Relaxed structures from a DFT study of the etch step *Al + *NH + HCl(g) + H2O(g) → *Al-Cl + *NH-H + H2O(g) (HCl splitting its H-Cl bond over Al and NH, with H2O as the proton's relay) on AlN(10-10), with one F on each top Al and one H on each top N

They can include metastable forms, forms that only their symmetry keeps from distorting, and reference structures, such as a clean host or a free molecule. Many lattices were held, and may come from another functional. Learned potentials proposed many of the starting structures, and made any amorphous part.

A slab (48 Al, 1 Cl, 12 F, 15 H, 48 N and 1 O atoms), relaxed in r2SCAN+rVV10 with the first 60 atoms held:
125
Lattice="10.556 0 0 -4.6852 8.7729 0 0 0 27.5" pbc="T T F"
F 1.662 0.183 6
F 4.399 1.645 6
F 7.137 3.107 6
F -0.681 4.57 6
F 2.057 6.031 6
F 4.794 7.494 6
H 8.136 1.237 6.637
H 0.318 2.699 6.636
H 3.056 4.161 6.636
H 5.794 5.623 6.637
H -2.025 7.085 6.637
H 0.713 8.548 6.637
Al 1.38 0.71 7.552
N 8.307 0.917 7.597
Al 4.118 2.172 7.552
N 0.489 2.379 7.597
Al 6.856 3.635 7.552
N 3.227 3.841 7.597
Al -0.963 5.097 7.552
N 5.964 5.304 7.597
Al 1.775 6.559 7.552
N -1.854 6.766 7.597
Al 4.513 8.021 7.552
N 0.884 8.228 7.597
Al 6.636 0.751 8.45
N 3.015 0.944 8.467
Al -1.182 2.213 8.45
N 5.753 2.406 8.467
Al 1.556 3.675 8.45
N -2.065 3.868 8.467
Al 4.294 5.137 8.45
N 0.672 5.33 8.467
Al -3.524 6.599 8.45
N 3.41 6.792 8.467
Al -0.787 8.061 8.45
N -4.408 8.254 8.467
N 6.924 0.213 10.236
N -0.894 1.675 10.236
N 1.843 3.137 10.236
N 4.581 4.599 10.236
N -3.237 6.062 10.236
N -0.499 7.524 10.236
Al 0 0 10.25
Al 2.738 1.462 10.25
Al 5.476 2.924 10.25
Al -2.342 4.386 10.25
Al 0.395 5.848 10.25
Al 3.133 7.311 10.25
Al 5.278 0.001 11.14
Al 8.015 1.463 11.14
Al 0.197 2.925 11.14
Al 2.935 4.387 11.14
Al 5.673 5.849 11.14
Al -2.145 7.311 11.14
N 1.646 0.213 11.15
N 4.383 1.675 11.15
N 7.121 3.137 11.151
N -0.697 4.6 11.15
N 2.041 6.062 11.15
N 4.779 7.524 11.15
Al 1.367 0.732 12.937
N 8.293 0.945 12.93
Al 4.107 2.196 12.937
N 0.474 2.406 12.93
Al 6.845 3.657 12.938
N 3.213 3.869 12.928
Al -0.974 5.118 12.938
N 5.95 5.331 12.93
Al 1.765 6.582 12.939
N -1.869 6.792 12.928
Al 4.501 8.043 12.94
N 0.871 8.255 12.927
Al 6.646 0.733 13.826
N 3.015 0.944 13.83
Al -1.17 2.192 13.831
N 5.753 2.408 13.839
Al 1.568 3.655 13.824
N -2.065 3.867 13.84
Al 4.303 5.12 13.828
N 0.674 5.329 13.838
Al -3.515 6.582 13.829
N 3.409 6.794 13.844
Al -0.776 8.044 13.822
N 6.145 8.256 13.841
Al 10.546 0.015 15.629
N 6.925 0.212 15.609
Al 2.729 1.477 15.613
N -0.892 1.674 15.62
Al 5.464 2.95 15.621
N 1.847 3.136 15.608
Al -2.355 4.409 15.621
N 4.575 4.602 15.613
Al 0.383 5.87 15.618
N 7.317 6.062 15.614
Al 3.124 7.332 15.629
N -0.495 7.523 15.601
N 1.665 0.183 16.455
Al 8.02 1.447 16.522
N 4.4 1.651 16.451
Al 0.21 2.91 16.52
N 7.133 3.115 16.468
Al 2.941 4.37 16.518
N -0.683 4.574 16.465
Al 5.683 5.831 16.528
N 2.05 6.038 16.478
Al -2.129 7.292 16.52
N 4.79 7.496 16.482
Al 0.6 8.757 16.509
H 1.524 0.476 17.43
H 4.196 1.896 17.427
H 6.96 3.432 17.43
H -0.854 4.9 17.425
H 1.879 6.353 17.441
H 4.662 7.822 17.45
F 8.261 0.954 18.091
F 0.522 2.479 18.1
F 3.17 3.884 18.107
F 5.936 5.252 18.07
F -1.792 6.743 18.057
F 0.85 8.277 18.088
O 2.883 1.266 19.128
H 2.718 2.221 19.191
H 1.407 0.318 19.584
H 3.616 1.061 19.72
Cl -4.307 8.286 19.673

A slab (48 Al, 1 Cl, 12 F, 15 H, 48 N and 1 O atoms), relaxed in r2SCAN+rVV10 with the first 60 atoms held:
125
Lattice="10.556 0 0 -4.6852 8.7729 0 0 0 27.5" pbc="T T F"
F 1.662 0.183 6
F 4.399 1.645 6
F 7.137 3.107 6
F -0.681 4.57 6
F 2.057 6.031 6
F 4.794 7.494 6
H 8.136 1.237 6.637
H 0.318 2.699 6.636
H 3.056 4.161 6.636
H 5.794 5.623 6.637
H -2.025 7.085 6.637
H 0.713 8.548 6.637
Al 1.38 0.71 7.552
N 8.307 0.917 7.597
Al 4.118 2.172 7.552
N 0.489 2.379 7.597
Al 6.856 3.635 7.552
N 3.227 3.841 7.597
Al -0.963 5.097 7.552
N 5.964 5.304 7.597
Al 1.775 6.559 7.552
N -1.854 6.766 7.597
Al 4.513 8.021 7.552
N 0.884 8.228 7.597
Al 6.636 0.751 8.45
N 3.015 0.944 8.467
Al -1.182 2.213 8.45
N 5.753 2.406 8.467
Al 1.556 3.675 8.45
N -2.065 3.868 8.467
Al 4.294 5.137 8.45
N 0.672 5.33 8.467
Al -3.524 6.599 8.45
N 3.41 6.792 8.467
Al -0.787 8.061 8.45
N -4.408 8.254 8.467
N 6.924 0.213 10.236
N -0.894 1.675 10.236
N 1.843 3.137 10.236
N 4.581 4.599 10.236
N -3.237 6.062 10.236
N -0.499 7.524 10.236
Al 0 0 10.25
Al 2.738 1.462 10.25
Al 5.476 2.924 10.25
Al -2.342 4.386 10.25
Al 0.395 5.848 10.25
Al 3.133 7.311 10.25
Al 5.278 0.001 11.14
Al 8.015 1.463 11.14
Al 0.197 2.925 11.14
Al 2.935 4.387 11.14
Al 5.673 5.849 11.14
Al -2.145 7.311 11.14
N 1.646 0.213 11.15
N 4.383 1.675 11.15
N 7.121 3.137 11.151
N -0.697 4.6 11.15
N 2.041 6.062 11.15
N 4.779 7.524 11.15
Al 1.367 0.732 12.938
N 8.293 0.944 12.93
Al 4.107 2.196 12.937
N 0.474 2.406 12.93
Al 6.845 3.657 12.938
N 3.214 3.869 12.928
Al -0.974 5.118 12.938
N 5.95 5.331 12.931
Al 1.765 6.581 12.939
N -1.869 6.791 12.928
Al 4.501 8.042 12.94
N 0.871 8.255 12.927
Al 6.646 0.733 13.826
N 3.015 0.944 13.83
Al -1.17 2.192 13.831
N 5.753 2.408 13.838
Al 1.568 3.655 13.824
N -2.065 3.867 13.839
Al 4.303 5.12 13.829
N 0.674 5.329 13.838
Al -3.515 6.582 13.83
N 3.41 6.793 13.845
Al -0.776 8.043 13.821
N 6.145 8.256 13.841
Al 10.546 0.015 15.63
N 6.925 0.211 15.609
Al 2.729 1.476 15.613
N -0.892 1.673 15.62
Al 5.465 2.949 15.621
N 1.847 3.135 15.608
Al -2.354 4.409 15.62
N 4.575 4.601 15.615
Al 0.384 5.869 15.618
N 7.317 6.061 15.614
Al 3.124 7.332 15.63
N -0.495 7.522 15.6
N 1.665 0.182 16.454
Al 8.021 1.446 16.523
N 4.401 1.65 16.45
Al 0.21 2.91 16.519
N 7.134 3.114 16.467
Al 2.941 4.369 16.519
N -0.683 4.574 16.465
Al 5.684 5.831 16.53
N 2.051 6.037 16.479
Al -2.129 7.292 16.52
N 4.791 7.496 16.483
Al 0.6 8.755 16.51
H 1.531 0.478 17.429
H 4.196 1.897 17.427
H 6.961 3.435 17.429
H -0.854 4.9 17.425
H 1.878 6.354 17.441
H 4.66 7.822 17.451
F 8.262 0.952 18.091
F 0.517 2.473 18.099
F 3.172 3.879 18.108
F 5.938 5.249 18.071
F -1.791 6.746 18.058
F 0.851 8.272 18.088
O 2.869 1.261 19.116
H 2.719 2.218 19.185
H 1.392 0.318 19.582
H 3.592 1.039 19.715
Cl -4.298 8.261 19.696

A slab (48 Al, 1 Cl, 12 F, 15 H, 48 N and 1 O atoms), relaxed in r2SCAN+rVV10 with the first 60 atoms held:
125
Lattice="10.556 0 0 -4.6852 8.7729 0 0 0 27.5" pbc="T T F"
F 1.662 0.183 6
F 4.399 1.645 6
F 7.137 3.107 6
F -0.681 4.57 6
F 2.057 6.031 6
F 4.794 7.494 6
H 8.136 1.237 6.637
H 0.318 2.699 6.636
H 3.056 4.161 6.636
H 5.794 5.623 6.637
H -2.025 7.085 6.637
H 0.713 8.548 6.637
Al 1.38 0.71 7.552
N 8.307 0.917 7.597
Al 4.118 2.172 7.552
N 0.489 2.379 7.597
Al 6.856 3.635 7.552
N 3.227 3.841 7.597
Al -0.963 5.097 7.552
N 5.964 5.304 7.597
Al 1.775 6.559 7.552
N -1.854 6.766 7.597
Al 4.513 8.021 7.552
N 0.884 8.228 7.597
Al 6.636 0.751 8.45
N 3.015 0.944 8.467
Al -1.182 2.213 8.45
N 5.753 2.406 8.467
Al 1.556 3.675 8.45
N -2.065 3.868 8.467
Al 4.294 5.137 8.45
N 0.672 5.33 8.467
Al -3.524 6.599 8.45
N 3.41 6.792 8.467
Al -0.787 8.061 8.45
N -4.408 8.254 8.467
N 6.924 0.213 10.236
N -0.894 1.675 10.236
N 1.843 3.137 10.236
N 4.581 4.599 10.236
N -3.237 6.062 10.236
N -0.499 7.524 10.236
Al 0 0 10.25
Al 2.738 1.462 10.25
Al 5.476 2.924 10.25
Al -2.342 4.386 10.25
Al 0.395 5.848 10.25
Al 3.133 7.311 10.25
Al 5.278 0.001 11.14
Al 8.015 1.463 11.14
Al 0.197 2.925 11.14
Al 2.935 4.387 11.14
Al 5.673 5.849 11.14
Al -2.145 7.311 11.14
N 1.646 0.213 11.15
N 4.383 1.675 11.15
N 7.121 3.137 11.151
N -0.697 4.6 11.15
N 2.041 6.062 11.15
N 4.779 7.524 11.15
Al 1.369 0.725 12.943
N 8.291 0.929 12.915
Al 4.109 2.191 12.936
N 0.476 2.404 12.924
Al 6.828 3.663 12.925
N 3.222 3.87 12.919
Al -0.978 5.128 12.931
N 5.963 5.348 12.947
Al 1.763 6.596 12.933
N -1.873 6.795 12.944
Al 4.51 8.031 12.942
N 0.851 8.258 12.941
Al 6.645 0.732 13.824
N 3.009 0.944 13.84
Al 9.371 2.189 13.79
N 5.753 2.411 13.835
Al 1.572 3.674 13.797
N 8.481 3.86 13.796
Al 4.309 5.124 13.829
N 0.674 5.344 13.818
N 3.409 6.793 13.838
Al -3.485 6.574 13.901
Al -0.797 8.036 13.872
N -4.398 8.244 13.867
Al 10.499 0.032 15.621
N 6.929 0.2 15.594
Al 2.754 1.534 15.596
N 9.624 1.679 15.565
Al 5.455 2.956 15.625
N 1.853 3.175 15.573
Al 8.171 4.332 15.568
N 4.586 4.618 15.604
Al 0.418 5.874 15.601
Al 3.133 7.327 15.626
N -3.179 6.025 15.713
N -0.531 7.515 15.67
N -0.71 4.552 16.347
N 4.4 1.659 16.433
Al 0.19 2.922 16.404
Al 8.014 1.424 16.519
N 7.129 3.076 16.469
Al 2.951 4.39 16.514
N 2.058 6.05 16.47
N 4.803 7.485 16.492
Al 0.606 8.771 16.522
N 1.492 0.545 16.574
Al 5.707 5.818 16.602
Al -1.809 6.752 16.897
H -2.897 8.571 17.219
H 1.214 1.169 17.358
H 4.189 1.829 17.437
H 6.935 3.421 17.417
H -0.714 4.713 17.364
H 1.853 6.344 17.434
H 4.636 7.838 17.443
F 0.383 2.602 18.038
F 5.734 4.968 18.048
F -0.583 6.358 18.043
F 8.411 0.91 18.053
F 3.074 3.928 18.112
F 1.014 8.489 18.11
Cl -3.122 7.206 18.621
O 3.161 1.387 18.952
H 2.981 2.296 19.232
H 3.542 0.921 19.703

A slab (48 Al, 1 Cl, 12 F, 15 H, 48 N and 1 O atoms), relaxed in r2SCAN+rVV10 with the first 60 atoms held:
125
Lattice="10.556 0 0 -4.6852 8.7729 0 0 0 27.5" pbc="T T F"
F 1.662 0.183 6
F 4.399 1.645 6
F 7.137 3.107 6
F -0.681 4.57 6
F 2.057 6.031 6
F 4.794 7.494 6
H 8.136 1.237 6.637
H 0.318 2.699 6.636
H 3.056 4.161 6.636
H 5.794 5.623 6.637
H -2.025 7.085 6.637
H 0.713 8.548 6.637
Al 1.38 0.71 7.552
N 8.307 0.917 7.597
Al 4.118 2.172 7.552
N 0.489 2.379 7.597
Al 6.856 3.635 7.552
N 3.227 3.841 7.597
Al -0.963 5.097 7.552
N 5.964 5.304 7.597
Al 1.775 6.559 7.552
N -1.854 6.766 7.597
Al 4.513 8.021 7.552
N 0.884 8.228 7.597
Al 6.636 0.751 8.45
N 3.015 0.944 8.467
Al -1.182 2.213 8.45
N 5.753 2.406 8.467
Al 1.556 3.675 8.45
N -2.065 3.868 8.467
Al 4.294 5.137 8.45
N 0.672 5.33 8.467
Al -3.524 6.599 8.45
N 3.41 6.792 8.467
Al -0.787 8.061 8.45
N -4.408 8.254 8.467
N 6.924 0.213 10.236
N -0.894 1.675 10.236
N 1.843 3.137 10.236
N 4.581 4.599 10.236
N -3.237 6.062 10.236
N -0.499 7.524 10.236
Al 0 0 10.25
Al 2.738 1.462 10.25
Al 5.476 2.924 10.25
Al -2.342 4.386 10.25
Al 0.395 5.848 10.25
Al 3.133 7.311 10.25
Al 5.278 0.001 11.14
Al 8.015 1.463 11.14
Al 0.197 2.925 11.14
Al 2.935 4.387 11.14
Al 5.673 5.849 11.14
Al -2.145 7.311 11.14
N 1.646 0.213 11.15
N 4.383 1.675 11.15
N 7.121 3.137 11.151
N -0.697 4.6 11.15
N 2.041 6.062 11.15
N 4.779 7.524 11.15
Al 1.368 0.725 12.942
N 8.291 0.928 12.916
Al 4.109 2.191 12.936
N 0.475 2.404 12.924
Al 6.828 3.663 12.925
N 3.222 3.87 12.919
Al -0.978 5.129 12.931
N 5.962 5.348 12.947
Al 1.763 6.597 12.933
N -1.873 6.795 12.944
Al 4.509 8.032 12.942
N 0.85 8.258 12.941
Al 6.644 0.732 13.824
N 3.008 0.943 13.838
Al 9.37 2.188 13.79
N 5.754 2.411 13.833
Al 1.571 3.674 13.797
N 8.481 3.859 13.796
Al 4.308 5.125 13.829
N 0.673 5.345 13.819
N 3.409 6.794 13.839
Al -3.486 6.574 13.9
Al -0.798 8.036 13.872
N -4.398 8.245 13.869
Al 10.501 0.032 15.623
N 6.927 0.198 15.596
Al 2.753 1.536 15.592
N 9.623 1.677 15.567
Al 5.454 2.958 15.622
N 1.85 3.176 15.572
Al 8.171 4.333 15.567
N 4.585 4.619 15.604
Al 0.418 5.874 15.605
Al 3.133 7.326 15.627
N -3.179 6.025 15.711
N -0.531 7.515 15.67
N -0.711 4.553 16.349
N 4.398 1.662 16.425
Al 0.189 2.922 16.405
Al 5.288 0.002 16.52
Al 8.012 1.424 16.519
N 7.128 3.076 16.466
Al 2.952 4.386 16.516
N 2.059 6.048 16.474
N 4.804 7.485 16.493
N 1.497 0.547 16.578
Al 5.707 5.818 16.602
Al -1.809 6.752 16.897
H -2.897 8.569 17.221
H 1.215 1.172 17.36
H 4.185 1.831 17.43
H 6.933 3.421 17.414
H -0.717 4.712 17.366
H 1.856 6.338 17.438
H 4.637 7.837 17.445
F 0.379 2.596 18.039
F 5.732 4.96 18.045
F -0.581 6.362 18.043
F 8.393 0.904 18.055
F 3.076 3.913 18.11
F 0.994 8.51 18.117
Cl -3.127 7.202 18.616
O 3.315 1.354 18.989
H 3.146 2.237 19.342
H 3.893 0.895 19.609

A slab (48 Al, 1 Cl, 12 F, 15 H, 48 N and 1 O atoms), relaxed in r2SCAN+rVV10 with the first 60 atoms held:
125
Lattice="10.556 0 0 -4.6852 8.7729 0 0 0 27.5" pbc="T T F"
F 1.662 0.183 6
F 4.399 1.645 6
F 7.137 3.107 6
F -0.681 4.57 6
F 2.057 6.031 6
F 4.794 7.494 6
H 8.136 1.237 6.637
H 0.318 2.699 6.636
H 3.056 4.161 6.636
H 5.794 5.623 6.637
H -2.025 7.085 6.637
H 0.713 8.548 6.637
Al 1.38 0.71 7.552
N 8.307 0.917 7.597
Al 4.118 2.172 7.552
N 0.489 2.379 7.597
Al 6.856 3.635 7.552
N 3.227 3.841 7.597
Al -0.963 5.097 7.552
N 5.964 5.304 7.597
Al 1.775 6.559 7.552
N -1.854 6.766 7.597
Al 4.513 8.021 7.552
N 0.884 8.228 7.597
Al 6.636 0.751 8.45
N 3.015 0.944 8.467
Al -1.182 2.213 8.45
N 5.753 2.406 8.467
Al 1.556 3.675 8.45
N -2.065 3.868 8.467
Al 4.294 5.137 8.45
N 0.672 5.33 8.467
Al -3.524 6.599 8.45
N 3.41 6.792 8.467
Al -0.787 8.061 8.45
N -4.408 8.254 8.467
N 6.924 0.213 10.236
N -0.894 1.675 10.236
N 1.843 3.137 10.236
N 4.581 4.599 10.236
N -3.237 6.062 10.236
N -0.499 7.524 10.236
Al 0 0 10.25
Al 2.738 1.462 10.25
Al 5.476 2.924 10.25
Al -2.342 4.386 10.25
Al 0.395 5.848 10.25
Al 3.133 7.311 10.25
Al 5.278 0.001 11.14
Al 8.015 1.463 11.14
Al 0.197 2.925 11.14
Al 2.935 4.387 11.14
Al 5.673 5.849 11.14
Al -2.145 7.311 11.14
N 1.646 0.213 11.15
N 4.383 1.675 11.15
N 7.121 3.137 11.151
N -0.697 4.6 11.15
N 2.041 6.062 11.15
N 4.779 7.524 11.15
Al 1.369 0.733 12.938
N 8.293 0.945 12.929
Al 4.106 2.195 12.939
N 0.475 2.407 12.929
Al 6.844 3.656 12.938
N 3.212 3.869 12.929
Al -0.974 5.119 12.937
N 5.949 5.33 12.929
Al 1.764 6.581 12.939
N -1.868 6.793 12.928
Al 4.5 8.042 12.938
N 0.87 8.256 12.93
Al 6.648 0.734 13.828
N 3.015 0.947 13.84
Al -1.169 2.192 13.829
N 5.753 2.408 13.84
Al 1.567 3.654 13.827
N -2.064 3.866 13.837
Al 4.302 5.12 13.827
N 0.673 5.329 13.838
Al -3.516 6.583 13.823
N 3.408 6.794 13.84
Al -0.778 8.046 13.825
N -4.41 8.256 13.832
Al 10.547 0.012 15.621
N 6.928 0.218 15.613
Al 2.73 1.479 15.628
N -0.89 1.674 15.616
Al 5.465 2.945 15.622
N 1.844 3.137 15.616
Al -2.355 4.41 15.615
N 4.575 4.596 15.613
Al 0.382 5.872 15.617
N -3.237 6.06 15.604
Al 3.125 7.335 15.626
N -0.5 7.524 15.607
N 1.663 0.188 16.452
Al 8.026 1.452 16.522
N 4.405 1.649 16.468
Al 0.206 2.911 16.52
N 7.134 3.118 16.466
Al 2.938 4.378 16.512
N -0.686 4.579 16.466
Al 5.683 5.834 16.515
N 2.049 6.041 16.467
Al -2.14 7.297 16.513
N 4.788 7.491 16.457
Al 0.605 8.752 16.517
H 1.457 0.408 17.439
H 4.239 1.908 17.45
H 6.965 3.437 17.428
H -0.856 4.897 17.428
H 1.88 6.364 17.428
H 4.727 7.787 17.445
F 8.302 1.026 18.11
F 0.456 2.485 18.118
F 3.147 3.908 18.108
F 5.954 5.287 18.068
F -1.877 6.776 18.078
F 0.9 8.214 18.066
O 5.968 8.434 18.904
H -0.238 0.509 19.221
H 2.707 2.398 19.31
Cl 3.14 1.223 19.627
H -4.006 8.089 19.59

A slab (48 Al, 1 Cl, 12 F, 15 H, 48 N and 1 O atoms), relaxed in r2SCAN+rVV10 with the first 60 atoms held:
125
Lattice="10.556 0 0 -4.6852 8.7729 0 0 0 27.5" pbc="T T F"
F 1.662 0.183 6
F 4.399 1.645 6
F 7.137 3.107 6
F -0.681 4.57 6
F 2.057 6.031 6
F 4.794 7.494 6
H 8.136 1.237 6.637
H 0.318 2.699 6.636
H 3.056 4.161 6.636
H 5.794 5.623 6.637
H -2.025 7.085 6.637
H 0.713 8.548 6.637
Al 1.38 0.71 7.552
N 8.307 0.917 7.597
Al 4.118 2.172 7.552
N 0.489 2.379 7.597
Al 6.856 3.635 7.552
N 3.227 3.841 7.597
Al -0.963 5.097 7.552
N 5.964 5.304 7.597
Al 1.775 6.559 7.552
N -1.854 6.766 7.597
Al 4.513 8.021 7.552
N 0.884 8.228 7.597
Al 6.636 0.751 8.45
N 3.015 0.944 8.467
Al -1.182 2.213 8.45
N 5.753 2.406 8.467
Al 1.556 3.675 8.45
N -2.065 3.868 8.467
Al 4.294 5.137 8.45
N 0.672 5.33 8.467
Al -3.524 6.599 8.45
N 3.41 6.792 8.467
Al -0.787 8.061 8.45
N -4.408 8.254 8.467
N 6.924 0.213 10.236
N -0.894 1.675 10.236
N 1.843 3.137 10.236
N 4.581 4.599 10.236
N -3.237 6.062 10.236
N -0.499 7.524 10.236
Al 0 0 10.25
Al 2.738 1.462 10.25
Al 5.476 2.924 10.25
Al -2.342 4.386 10.25
Al 0.395 5.848 10.25
Al 3.133 7.311 10.25
Al 5.278 0.001 11.14
Al 8.015 1.463 11.14
Al 0.197 2.925 11.14
Al 2.935 4.387 11.14
Al 5.673 5.849 11.14
Al -2.145 7.311 11.14
N 1.646 0.213 11.15
N 4.383 1.675 11.15
N 7.121 3.137 11.151
N -0.697 4.6 11.15
N 2.041 6.062 11.15
N 4.779 7.524 11.15
Al 1.37 0.733 12.939
N 8.292 0.943 12.928
Al 4.106 2.194 12.94
N 0.477 2.407 12.928
Al 6.843 3.656 12.938
N 3.213 3.869 12.93
Al -0.972 5.12 12.938
N 5.949 5.33 12.929
Al 1.764 6.581 12.939
N -1.866 6.793 12.928
Al 4.502 8.043 12.939
N 0.87 8.255 12.929
Al 6.645 0.734 13.827
N 3.015 0.944 13.843
Al -1.171 2.195 13.823
N 5.75 2.408 13.842
Al 1.567 3.656 13.829
N -2.065 3.868 13.829
Al 4.304 5.119 13.828
N 0.675 5.332 13.84
Al -3.513 6.58 13.824
N 3.41 6.793 13.841
Al -0.776 8.043 13.828
N -4.407 8.254 13.837
Al -0.008 0.019 15.62
N 6.922 0.213 15.611
Al 2.728 1.479 15.629
N -0.891 1.67 15.604
Al 5.466 2.946 15.629
N 1.846 3.135 15.614
Al -2.349 4.403 15.613
N 4.581 4.602 15.617
Al 0.384 5.87 15.626
N -3.236 6.059 15.608
Al 3.121 7.334 15.624
N -0.499 7.526 15.613
N -0.677 4.573 16.447
N 1.661 0.183 16.474
Al 8.024 1.453 16.508
N 4.397 1.65 16.48
Al 0.203 2.908 16.513
N 7.132 3.115 16.453
Al 2.942 4.369 16.523
Al 5.683 5.837 16.508
N 2.056 6.038 16.476
Al -2.133 7.288 16.522
N 4.79 7.501 16.466
Al 0.603 8.756 16.523
H 1.475 0.466 17.445
H 4.228 1.969 17.443
H 7.079 3.41 17.44
H -0.896 4.799 17.429
H 1.883 6.358 17.438
H 4.653 7.822 17.435
F 8.284 0.981 18.087
F 0.451 2.406 18.087
F 3.226 3.861 18.086
F 5.953 5.402 18.111
F -1.888 6.765 18.088
F 0.872 8.229 18.081
O -2.055 3.861 18.925
H 6.242 6.864 19.28
H -1.63 3.109 19.356
H -2.231 4.516 19.608
Cl 6.073 8.097 19.635

A slab (48 Al, 1 Cl, 12 F, 15 H, 48 N and 1 O atoms), relaxed in r2SCAN+rVV10 with the first 60 atoms held:
125
Lattice="10.556 0 0 -4.6852 8.7729 0 0 0 27.5" pbc="T T F"
F 1.662 0.183 6
F 4.399 1.645 6
F 7.137 3.107 6
F -0.681 4.57 6
F 2.057 6.031 6
F 4.794 7.494 6
H 8.136 1.237 6.637
H 0.318 2.699 6.636
H 3.056 4.161 6.636
H 5.794 5.623 6.637
H -2.025 7.085 6.637
H 0.713 8.548 6.637
Al 1.38 0.71 7.552
N 8.307 0.917 7.597
Al 4.118 2.172 7.552
N 0.489 2.379 7.597
Al 6.856 3.635 7.552
N 3.227 3.841 7.597
Al -0.963 5.097 7.552
N 5.964 5.304 7.597
Al 1.775 6.559 7.552
N -1.854 6.766 7.597
Al 4.513 8.021 7.552
N 0.884 8.228 7.597
Al 6.636 0.751 8.45
N 3.015 0.944 8.467
Al -1.182 2.213 8.45
N 5.753 2.406 8.467
Al 1.556 3.675 8.45
N -2.065 3.868 8.467
Al 4.294 5.137 8.45
N 0.672 5.33 8.467
Al -3.524 6.599 8.45
N 3.41 6.792 8.467
Al -0.787 8.061 8.45
N -4.408 8.254 8.467
N 6.924 0.213 10.236
N -0.894 1.675 10.236
N 1.843 3.137 10.236
N 4.581 4.599 10.236
N -3.237 6.062 10.236
N -0.499 7.524 10.236
Al 0 0 10.25
Al 2.738 1.462 10.25
Al 5.476 2.924 10.25
Al -2.342 4.386 10.25
Al 0.395 5.848 10.25
Al 3.133 7.311 10.25
Al 5.278 0.001 11.14
Al 8.015 1.463 11.14
Al 0.197 2.925 11.14
Al 2.935 4.387 11.14
Al 5.673 5.849 11.14
Al -2.145 7.311 11.14
N 1.646 0.213 11.15
N 4.383 1.675 11.15
N 7.121 3.137 11.151
N -0.697 4.6 11.15
N 2.041 6.062 11.15
N 4.779 7.524 11.15
Al 1.371 0.734 12.938
N 8.292 0.944 12.928
Al 4.107 2.195 12.94
N 0.476 2.407 12.929
Al 6.843 3.656 12.939
N 3.212 3.868 12.93
Al -0.974 5.119 12.938
N 5.949 5.33 12.927
Al 1.763 6.581 12.939
N -1.866 6.793 12.928
Al 4.5 8.043 12.937
N 0.87 8.256 12.93
Al 6.647 0.734 13.829
N 3.016 0.946 13.841
Al -1.171 2.193 13.825
N 5.753 2.407 13.845
Al 1.568 3.654 13.831
N -2.066 3.866 13.838
Al 4.304 5.119 13.827
N 0.673 5.329 13.839
Al -3.515 6.582 13.822
N 3.409 6.794 13.839
Al -0.776 8.044 13.829
N -4.408 8.255 13.83
Al -0.008 0.017 15.612
N 6.926 0.22 15.614
Al 2.732 1.478 15.63
N -0.895 1.673 15.609
Al 5.463 2.943 15.631
N 1.845 3.134 15.62
Al -2.354 4.409 15.618
N 4.583 4.598 15.609
Al 0.384 5.87 15.62
N 7.318 6.059 15.601
Al 3.119 7.335 15.622
N -0.498 7.525 15.614
N 1.661 0.181 16.454
Al 8.028 1.449 16.521
N 4.4 1.649 16.483
Al 0.205 2.907 16.52
N 7.136 3.117 16.48
Al 2.947 4.373 16.522
N -0.683 4.574 16.466
Al 5.683 5.836 16.511
N 2.053 6.037 16.466
Al -2.138 7.289 16.52
N 4.789 7.498 16.451
Al 0.603 8.754 16.529
H 1.487 0.456 17.429
H 6.969 3.436 17.442
H -0.857 4.897 17.426
H 1.882 6.359 17.427
H 4.698 7.807 17.427
H 4.201 1.937 17.452
F 8.315 0.985 18.107
F 0.399 2.409 18.1
F 3.226 3.9 18.091
F 5.943 5.364 18.091
F -1.868 6.712 18.06
F 0.949 8.217 18.068
O -4.554 8.55 19.113
H 9.981 0.436 19.203
H 1.744 0.486 19.587
Cl 2.983 0.886 19.705
H 5.796 7.82 19.71
